Relaxed structures: Fm-3m CaO(100) on Fd-3m ZnAl2S4(110)

6 cells of CaO(100) on 1 of ZnAl2S4(110), with [011] along [1-10]; the film is strained by +4.1% and −1.8% in the plane and −0.4% along its normal. The learned potential PET-MAD placed the film on the substrate, for up to three pairs of terminations. DFT then relaxed up to 6 Å on each side of the interface, with the rest of the substrate held and the rest of the film rigid, and the same atoms of each slab alone.

The interface (24 Al, 48 Ca, 48 O, 48 S and 12 Zn atoms), relaxed in r2SCAN+rVV10:
180
Lattice="7.0583 0 0 0 9.9819 0 0 0 53.76" pbc="T T F"
S 7.057 0.901 6.665
S 7.054 6.536 7.147
Al 7.054 8.889 7.452
Zn 7.057 2.343 8.476
S 1.841 3.848 8.652
S 5.213 3.845 8.652
Al 5.539 6.056 8.95
S 1.697 8.528 8.934
S 5.356 8.527 8.932
Al 1.514 6.059 8.951
Zn 3.528 9.706 9.311
Al 3.527 3.751 10.275
S 3.527 6.124 10.287
S 0 1.146 10.659
S 3.529 1.405 10.696
S 7.056 6.344 10.661
Al 0 8.763 10.697
Al 1.746 1.295 12.329
Al 5.314 1.297 12.329
S 1.934 3.66 12.289
S 5.12 3.66 12.289
Zn 3.529 7.4 12.276
S 1.674 8.834 12.369
S 5.381 8.836 12.369
Zn 7.057 4.832 12.46
S 0 1.156 13.961
S 3.529 1.339 13.961
Al 3.529 3.743 14.091
Al 0 8.734 14.091
S 3.529 6.147 14.221
S 0 6.33 14.221
Zn 3.529 0 15.855
Zn 0 2.495 15.855
S 1.894 3.835 15.855
S 5.164 3.835 15.855
Al 1.765 6.239 15.855
Al 5.294 6.239 15.855
S 1.635 8.642 15.855
S 5.423 8.642 15.855
S 3.529 6.147 17.49
S 0 6.33 17.49
Al 3.529 3.743 17.62
Al 0 8.734 17.62
S 0 1.156 17.75
S 3.529 1.339 17.75
Al 1.765 1.248 19.385
Al 5.294 1.248 19.385
S 1.894 3.651 19.385
S 5.164 3.651 19.385
Zn 0 4.991 19.385
Zn 3.529 7.486 19.385
S 1.635 8.826 19.385
S 5.423 8.826 19.385
S 0 1.156 21.019
S 3.529 1.339 21.019
Al 3.529 3.743 21.149
Al 0 8.734 21.149
S 3.529 6.147 21.279
S 0 6.33 21.279
Zn 3.528 9.835 22.775
Zn 7.057 2.475 22.925
S 1.88 3.846 22.929
S 5.176 3.845 22.93
Al 1.772 6.258 22.907
Al 5.285 6.257 22.908
S 5.46 8.638 22.949
S 1.595 8.638 22.951
S 3.525 1.377 24.544
S 3.527 6.153 24.538
S 7.057 6.358 24.561
Al 3.527 3.788 24.695
S 7.053 1.169 24.876
Al 7.054 8.75 24.89
Zn 7.049 4.658 25.978
Al 1.989 1.115 26.22
Al 5.061 1.117 26.22
Zn 3.524 7.573 26.429
S 1.835 3.516 26.503
S 5.204 3.522 26.507
S 1.618 8.888 26.573
S 5.429 8.887 26.57
S 3.528 1.359 27.969
S 3.506 6.074 28.116
Al 3.507 3.857 28.208
O 3.49 3.777 29.98
Ca 1.676 5.721 30.437
Ca 5.304 5.719 30.441
Ca 1.672 2.188 30.52
Ca 5.302 2.186 30.52
O 7.016 3.95 30.524
Ca 1.756 8.94 30.511
Ca 5.21 8.94 30.509
O 7.016 0.626 30.584
O 7.016 7.268 30.584
O 3.481 0.597 30.738
O 3.483 7.365 30.743
Ca 7.016 3.96 32.843
O 1.749 5.571 32.843
O 5.224 5.572 32.844
Ca 3.485 0.6 32.927
Ca 7.015 0.598 32.901
O 1.738 2.318 32.861
O 5.234 2.318 32.861
Ca 3.486 3.946 32.925
Ca 3.486 7.279 32.919
Ca 7.015 7.286 32.886
O 1.685 8.941 32.918
O 5.285 8.941 32.916
O 3.486 0.619 35.267
O 7.015 0.619 35.267
Ca 1.721 2.283 35.267
Ca 5.25 2.283 35.267
O 3.486 3.946 35.267
O 7.015 3.946 35.267
Ca 1.721 5.61 35.267
Ca 5.25 5.61 35.267
O 3.486 7.274 35.267
O 7.015 7.274 35.267
Ca 1.721 8.937 35.267
Ca 5.25 8.937 35.267
Ca 3.486 0.619 37.654
Ca 7.015 0.619 37.654
O 1.721 2.283 37.654
O 5.25 2.283 37.654
Ca 3.486 3.946 37.654
Ca 7.015 3.946 37.654
O 1.721 5.61 37.654
O 5.25 5.61 37.654
Ca 3.486 7.274 37.654
Ca 7.015 7.274 37.654
O 1.721 8.937 37.654
O 5.25 8.937 37.654
O 3.486 0.619 40.041
O 7.015 0.619 40.041
Ca 1.721 2.283 40.041
Ca 5.25 2.283 40.041
O 3.486 3.946 40.041
O 7.015 3.946 40.041
Ca 1.721 5.61 40.041
Ca 5.25 5.61 40.041
O 3.486 7.274 40.041
O 7.015 7.274 40.041
Ca 1.721 8.937 40.041
Ca 5.25 8.937 40.041
Ca 3.486 0.619 42.428
Ca 7.015 0.619 42.428
O 1.721 2.283 42.428
O 5.25 2.283 42.428
Ca 3.486 3.946 42.428
Ca 7.015 3.946 42.428
O 1.721 5.61 42.428
O 5.25 5.61 42.428
Ca 3.486 7.274 42.428
Ca 7.015 7.274 42.428
O 1.721 8.937 42.428
O 5.25 8.937 42.428
O 3.484 0.619 44.797
O 7.013 0.619 44.797
Ca 1.722 2.282 44.805
Ca 5.251 2.282 44.805
O 3.484 3.946 44.797
O 7.013 3.946 44.797
Ca 1.722 5.609 44.805
Ca 5.251 5.609 44.805
O 3.484 7.274 44.797
O 7.013 7.274 44.797
Ca 1.722 8.937 44.805
Ca 5.251 8.937 44.805
O 1.72 2.28 47.123
O 5.25 2.28 47.123
O 1.72 5.607 47.123
O 5.25 5.607 47.123
O 1.72 8.934 47.123
O 5.25 8.934 47.123
Ca 3.486 0.616 47.151
Ca 7.015 0.616 47.151
Ca 3.486 3.943 47.151
Ca 7.015 3.943 47.151
Ca 3.486 7.271 47.151
Ca 7.015 7.271 47.151

The strained slab of Fm-3m CaO(100) alone (48 Ca and 48 O atoms), relaxed in r2SCAN+rVV10:
96
Lattice="7.0583 0 0 0 9.9819 0 0 0 30.24" pbc="T T F"
O 3.483 0.623 6.845
O 7.012 0.623 6.845
Ca 1.718 2.287 6.826
Ca 5.248 2.287 6.826
O 3.483 3.95 6.845
O 7.012 3.95 6.845
Ca 1.718 5.614 6.826
Ca 5.248 5.614 6.826
O 3.483 7.277 6.845
O 7.012 7.277 6.845
Ca 1.718 8.941 6.826
Ca 5.248 8.941 6.826
Ca 3.483 0.623 9.167
Ca 7.012 0.623 9.167
O 1.718 2.287 9.158
O 5.247 2.287 9.158
Ca 3.483 3.95 9.167
Ca 7.012 3.95 9.167
O 1.718 5.614 9.158
O 5.247 5.614 9.158
Ca 3.483 7.278 9.167
Ca 7.012 7.278 9.167
O 1.718 8.942 9.158
O 5.247 8.942 9.158
O 3.483 0.624 11.54
O 7.012 0.624 11.54
Ca 1.718 2.288 11.54
Ca 5.247 2.288 11.54
O 3.483 3.951 11.54
O 7.012 3.951 11.54
Ca 1.718 5.615 11.54
Ca 5.247 5.615 11.54
O 3.483 7.279 11.54
O 7.012 7.279 11.54
Ca 1.718 8.942 11.54
Ca 5.247 8.942 11.54
Ca 3.483 0.624 13.927
Ca 7.012 0.624 13.927
O 1.718 2.288 13.927
O 5.247 2.288 13.927
Ca 3.483 3.951 13.927
Ca 7.012 3.951 13.927
O 1.718 5.615 13.927
O 5.247 5.615 13.927
Ca 3.483 7.279 13.927
Ca 7.012 7.279 13.927
O 1.718 8.942 13.927
O 5.247 8.942 13.927
O 3.483 0.624 16.314
O 7.012 0.624 16.314
Ca 1.718 2.288 16.314
Ca 5.247 2.288 16.314
O 3.483 3.951 16.314
O 7.012 3.951 16.314
Ca 1.718 5.615 16.314
Ca 5.247 5.615 16.314
O 3.483 7.279 16.314
O 7.012 7.279 16.314
Ca 1.718 8.942 16.314
Ca 5.247 8.942 16.314
Ca 3.483 0.624 18.701
Ca 7.012 0.624 18.701
O 1.718 2.288 18.701
O 5.247 2.288 18.701
Ca 3.483 3.951 18.701
Ca 7.012 3.951 18.701
O 1.718 5.615 18.701
O 5.247 5.615 18.701
Ca 3.483 7.279 18.701
Ca 7.012 7.279 18.701
O 1.718 8.942 18.701
O 5.247 8.942 18.701
O 3.481 0.624 21.07
O 7.01 0.624 21.07
Ca 1.719 2.287 21.079
Ca 5.248 2.287 21.079
O 3.481 3.951 21.07
O 7.01 3.951 21.07
Ca 1.719 5.614 21.079
Ca 5.248 5.614 21.079
O 3.481 7.279 21.07
O 7.01 7.279 21.07
Ca 1.719 8.942 21.079
Ca 5.248 8.942 21.079
Ca 3.483 0.621 23.425
Ca 7.013 0.621 23.425
O 1.718 2.285 23.396
O 5.247 2.285 23.396
Ca 3.483 3.949 23.425
Ca 7.013 3.949 23.425
O 1.718 5.612 23.396
O 5.247 5.612 23.396
Ca 3.483 7.276 23.425
Ca 7.013 7.276 23.425
O 1.718 8.94 23.396
O 5.247 8.94 23.396
